Relaxed structures from a DFT study of Al(CH3)Cl2 adsorbed on Al/Sc-terminated Al3Sc(111)

They can include metastable forms and reference structures, such as a clean host or a free molecule. Learned potentials proposed many of the starting structures, and made any amorphous part.

A slab (Al49CCl2H3Sc16), relaxed in rev-vdW-DF2 with the first 32 atoms held:
71
Lattice="11.5808 0 0 -5.7904 10.0292 0 0 0 25" pbc="T T F"
Sc 0 0 6
Al 2.895 0 6
Sc 5.79 0 6
Al 8.686 0 6
Al -1.448 2.507 6
Al 1.448 2.507 6
Al 4.343 2.507 6
Al 7.238 2.507 6
Sc -2.895 5.015 6
Al 0 5.015 6
Sc 2.895 5.015 6
Al 5.79 5.015 6
Al -4.343 7.522 6
Al -1.448 7.522 6
Al 1.448 7.522 6
Al 4.343 7.522 6
Al 1.448 0.836 8.364
Al 4.343 0.836 8.364
Al 7.238 0.836 8.364
Al 10.133 0.836 8.364
Sc 0 3.343 8.364
Al 2.895 3.343 8.364
Sc 5.79 3.343 8.364
Al 8.686 3.343 8.364
Al -1.448 5.85 8.364
Al 1.448 5.85 8.364
Al 4.343 5.85 8.364
Al 7.238 5.85 8.364
Sc -2.895 8.358 8.364
Al 0 8.358 8.364
Sc 2.895 8.358 8.364
Al 5.79 8.358 8.364
Sc 2.905 1.68 10.72
Sc 8.691 1.675 10.709
Al 1.446 4.164 10.736
Sc -0.014 6.677 10.725
Al 2.901 6.709 10.746
Sc 5.775 6.69 10.699
Al -1.439 9.224 10.736
Al 0.003 1.726 10.777
Al 5.807 1.689 10.809
Al -1.445 4.167 10.773
Al 4.386 4.162 10.765
Al 7.23 4.177 10.817
Al -2.92 6.7 10.769
Al -4.319 9.184 10.763
Al 1.453 9.19 10.817
Al 4.301 9.182 10.776
Al -1.507 7.638 13.01
Sc -0.011 0.018 13.053
Al 0.105 4.927 13.082
Sc 2.927 5.019 13.053
Al -1.415 2.535 13.247
Al 4.386 2.581 13.205
Al 7.256 2.55 13.249
Sc -2.829 5.077 13.209
Al 1.477 7.511 13.176
Al 4.33 7.544 13.245
Al 7.204 7.576 13.174
Al -2.956 9.998 13.178
Al 2.915 10.028 13.232
Al 1.471 2.506 13.289
Al 5.815 5.024 13.254
Sc -0.009 10.024 13.28
Cl -1.709 6.297 15.434
Al 0.209 7.782 15.482
Cl -0.417 9.923 15.875
H 1.396 6.061 16.966
C 1.156 7.13 17.066
H 2.097 7.686 17.199
H 0.546 7.266 17.972

A slab (Al49CCl2H3Sc16), relaxed in rev-vdW-DF2 with the first 32 atoms held:
71
Lattice="11.5808 0 0 -5.7904 10.0292 0 0 0 25" pbc="T T F"
Sc 0 0 6
Al 2.895 0 6
Sc 5.79 0 6
Al 8.686 0 6
Al -1.448 2.507 6
Al 1.448 2.507 6
Al 4.343 2.507 6
Al 7.238 2.507 6
Sc -2.895 5.015 6
Al 0 5.015 6
Sc 2.895 5.015 6
Al 5.79 5.015 6
Al -4.343 7.522 6
Al -1.448 7.522 6
Al 1.448 7.522 6
Al 4.343 7.522 6
Al 1.448 0.836 8.364
Al 4.343 0.836 8.364
Al 7.238 0.836 8.364
Al 10.133 0.836 8.364
Sc 0 3.343 8.364
Al 2.895 3.343 8.364
Sc 5.79 3.343 8.364
Al 8.686 3.343 8.364
Al -1.448 5.85 8.364
Al 1.448 5.85 8.364
Al 4.343 5.85 8.364
Al 7.238 5.85 8.364
Sc -2.895 8.358 8.364
Al 0 8.358 8.364
Sc 2.895 8.358 8.364
Al 5.79 8.358 8.364
Sc 2.881 1.679 10.719
Sc 8.684 1.658 10.696
Al 4.304 4.174 10.733
Sc -0.005 6.693 10.706
Sc 5.804 6.681 10.724
Al -4.333 9.204 10.737
Al 4.315 9.189 10.748
Al -0.01 1.724 10.772
Al 5.784 1.706 10.77
Al -1.45 4.178 10.811
Al 1.421 4.186 10.813
Al 7.241 4.155 10.769
Al -2.885 6.699 10.774
Al 2.894 6.701 10.822
Al -1.495 9.173 10.776
Al 1.474 9.169 10.771
Al 5.716 4.909 13.01
Sc 11.563 0.026 13.051
Al -4.323 7.66 13.087
Sc -0.009 10.013 13.052
Al 7.219 2.449 13.187
Al 1.375 2.508 13.216
Al 4.39 2.481 13.181
Al -0.056 5.003 13.238
Sc 8.598 5.042 13.214
Al 1.429 7.554 13.224
Al 4.347 7.559 13.178
Al 2.876 10 13.238
Al 2.879 0.01 13.278
Al 10.108 2.534 13.254
Sc 2.902 5.011 13.281
Al -1.473 7.536 13.255
Cl 6.969 5.38 15.444
Al 4.742 6.313 15.482
Cl 3.189 4.714 15.879
H 5.63 8.222 16.944
C 4.827 7.477 17.052
H 3.873 8.012 17.178
H 5.017 6.893 17.966

A slab (Al49CCl2H3Sc16), relaxed in rev-vdW-DF2 with the first 32 atoms held:
71
Lattice="11.5808 0 0 -5.7904 10.0292 0 0 0 25" pbc="T T F"
Sc 0 0 6
Al 2.895 0 6
Sc 5.79 0 6
Al 8.686 0 6
Al -1.448 2.507 6
Al 1.448 2.507 6
Al 4.343 2.507 6
Al 7.238 2.507 6
Sc -2.895 5.015 6
Al 0 5.015 6
Sc 2.895 5.015 6
Al 5.79 5.015 6
Al -4.343 7.522 6
Al -1.448 7.522 6
Al 1.448 7.522 6
Al 4.343 7.522 6
Al 1.448 0.836 8.364
Al 4.343 0.836 8.364
Al 7.238 0.836 8.364
Al 10.133 0.836 8.364
Sc 0 3.343 8.364
Al 2.895 3.343 8.364
Sc 5.79 3.343 8.364
Al 8.686 3.343 8.364
Al -1.448 5.85 8.364
Al 1.448 5.85 8.364
Al 4.343 5.85 8.364
Al 7.238 5.85 8.364
Sc -2.895 8.358 8.364
Al 0 8.358 8.364
Sc 2.895 8.358 8.364
Al 5.79 8.358 8.364
Sc 2.894 1.683 10.711
Sc 8.69 1.667 10.713
Al 1.436 4.157 10.743
Sc -0.004 6.677 10.716
Sc 5.765 6.683 10.7
Al 0.001 1.718 10.775
Al 5.799 1.689 10.822
Al -1.45 4.167 10.787
Al 4.385 4.152 10.77
Al 7.228 4.167 10.829
Al -2.935 6.682 10.752
Al 2.891 6.717 10.762
Al -4.322 9.175 10.758
Al -1.462 9.222 10.754
Al 1.452 9.194 10.795
Al 4.296 9.175 10.77
Al -1.49 7.594 12.903
Sc 11.568 0.005 13.053
Al 0.102 4.931 13.12
Sc 2.93 4.995 13.05
Al 2.835 0.021 13.202
Al -1.423 2.521 13.244
Al 4.382 2.531 13.238
Al 5.807 4.996 13.244
Al 1.522 7.474 13.174
Al 7.2 7.562 13.161
Al 2.904 9.996 13.223
Al 1.444 2.507 13.274
Al 7.245 2.523 13.263
Sc -2.841 5.079 13.282
Al 4.33 7.532 13.263
Sc -0.025 9.977 13.294
Al -1.942 8.404 15.377
Cl -1.813 6.016 15.596
Cl 0.024 9.421 15.89
H -4.223 8.378 16.562
C -3.258 8.875 16.746
H -3.425 9.963 16.768
H -2.89 8.56 17.735

A slab (Al49CCl2H3Sc16), relaxed in rev-vdW-DF2 with the first 32 atoms held:
71
Lattice="11.5808 0 0 -5.7904 10.0292 0 0 0 25" pbc="T T F"
Sc 0 0 6
Al 2.895 0 6
Sc 5.79 0 6
Al 8.686 0 6
Al -1.448 2.507 6
Al 1.448 2.507 6
Al 4.343 2.507 6
Al 7.238 2.507 6
Sc -2.895 5.015 6
Al 0 5.015 6
Sc 2.895 5.015 6
Al 5.79 5.015 6
Al -4.343 7.522 6
Al -1.448 7.522 6
Al 1.448 7.522 6
Al 4.343 7.522 6
Al 1.448 0.836 8.364
Al 4.343 0.836 8.364
Al 7.238 0.836 8.364
Al 10.133 0.836 8.364
Sc 0 3.343 8.364
Al 2.895 3.343 8.364
Sc 5.79 3.343 8.364
Al 8.686 3.343 8.364
Al -1.448 5.85 8.364
Al 1.448 5.85 8.364
Al 4.343 5.85 8.364
Al 7.238 5.85 8.364
Sc -2.895 8.358 8.364
Al 0 8.358 8.364
Sc 2.895 8.358 8.364
Al 5.79 8.358 8.364
Al 5.768 1.649 10.736
Al 0.012 1.68 10.736
Sc 2.893 1.659 10.72
Sc 8.687 1.688 10.724
Sc 0 6.68 10.709
Sc 5.779 6.698 10.699
Al 4.326 9.177 10.747
Al 1.402 4.149 10.777
Al -1.436 4.182 10.773
Al 4.363 4.163 10.763
Al 7.214 4.193 10.769
Al -2.898 6.694 10.817
Al 2.885 6.728 10.776
Al -4.307 9.165 10.765
Al -1.454 9.171 10.809
Al 1.454 9.191 10.818
Al 7.109 2.501 13.01
Al -1.32 2.46 13.082
Sc 2.875 5.015 13.053
Sc 5.802 10 13.054
Al 4.339 2.575 13.178
Sc 8.665 4.926 13.209
Al -0.008 4.973 13.247
Al 5.727 5.017 13.174
Al -1.476 7.484 13.249
Al 1.459 7.505 13.231
Al 4.317 7.521 13.245
Al -2.938 9.955 13.206
Al 2.92 10.009 13.176
Sc 5.79 0.01 13.281
Al 1.46 2.488 13.289
Al 7.242 7.496 13.255
Cl 8.166 3.346 15.439
Al 7.845 0.946 15.482
Cl 5.679 0.412 15.879
H 9.941 0.763 16.946
C 8.893 0.444 17.057
H 3.085 9.381 17.191
H 8.485 0.909 17.968

A slab (Al49CCl2H3Sc16), relaxed in rev-vdW-DF2 with the first 32 atoms held:
71
Lattice="11.5808 0 0 -5.7904 10.0292 0 0 0 25" pbc="T T F"
Sc 0 0 6
Al 2.895 0 6
Sc 5.79 0 6
Al 8.686 0 6
Al -1.448 2.507 6
Al 1.448 2.507 6
Al 4.343 2.507 6
Al 7.238 2.507 6
Sc -2.895 5.015 6
Al 0 5.015 6
Sc 2.895 5.015 6
Al 5.79 5.015 6
Al -4.343 7.522 6
Al -1.448 7.522 6
Al 1.448 7.522 6
Al 4.343 7.522 6
Al 1.448 0.836 8.364
Al 4.343 0.836 8.364
Al 7.238 0.836 8.364
Al 10.133 0.836 8.364
Sc 0 3.343 8.364
Al 2.895 3.343 8.364
Sc 5.79 3.343 8.364
Al 8.686 3.343 8.364
Al -1.448 5.85 8.364
Al 1.448 5.85 8.364
Al 4.343 5.85 8.364
Al 7.238 5.85 8.364
Sc -2.895 8.358 8.364
Al 0 8.358 8.364
Sc 2.895 8.358 8.364
Al 5.79 8.358 8.364
Sc 2.897 1.677 10.719
Sc 8.685 1.666 10.736
Sc -0.013 6.688 10.71
Al 2.877 6.707 10.745
Al 1.453 9.174 10.741
Al 0.003 1.703 10.773
Al 5.794 1.706 10.767
Al -1.427 4.164 10.767
Al 1.411 4.162 10.763
Al 4.365 4.169 10.755
Al 7.209 4.165 10.771
Al -2.906 6.73 10.777
Sc 5.774 6.692 10.764
Al -4.338 9.191 10.773
Al -1.486 9.18 10.767
Al 4.319 9.185 10.781
Sc 2.904 5.017 13.049
Sc 0.011 0.02 13.144
Sc 5.807 0.002 13.059
Sc -2.887 5.021 13.066
Al -1.411 2.558 13.236
Al 1.44 2.561 13.208
Al 5.806 4.946 13.209
Al 0.004 5.003 13.243
Al 1.471 7.537 13.169
Al -4.286 7.551 13.233
Al -2.849 9.996 13.186
Al 2.906 10.005 13.152
Al 4.369 2.518 13.256
Al 7.233 2.52 13.251
Al -1.449 7.534 13.26
Al 4.354 7.51 13.328
H 0.984 0.348 15.256
Al 4.165 9.452 15.522
Cl 4.168 7.224 15.919
C 0.174 0.116 15.982
H 0.013 1.053 16.54
Cl 8.322 0.277 16.633
H -5.171 9.398 16.66
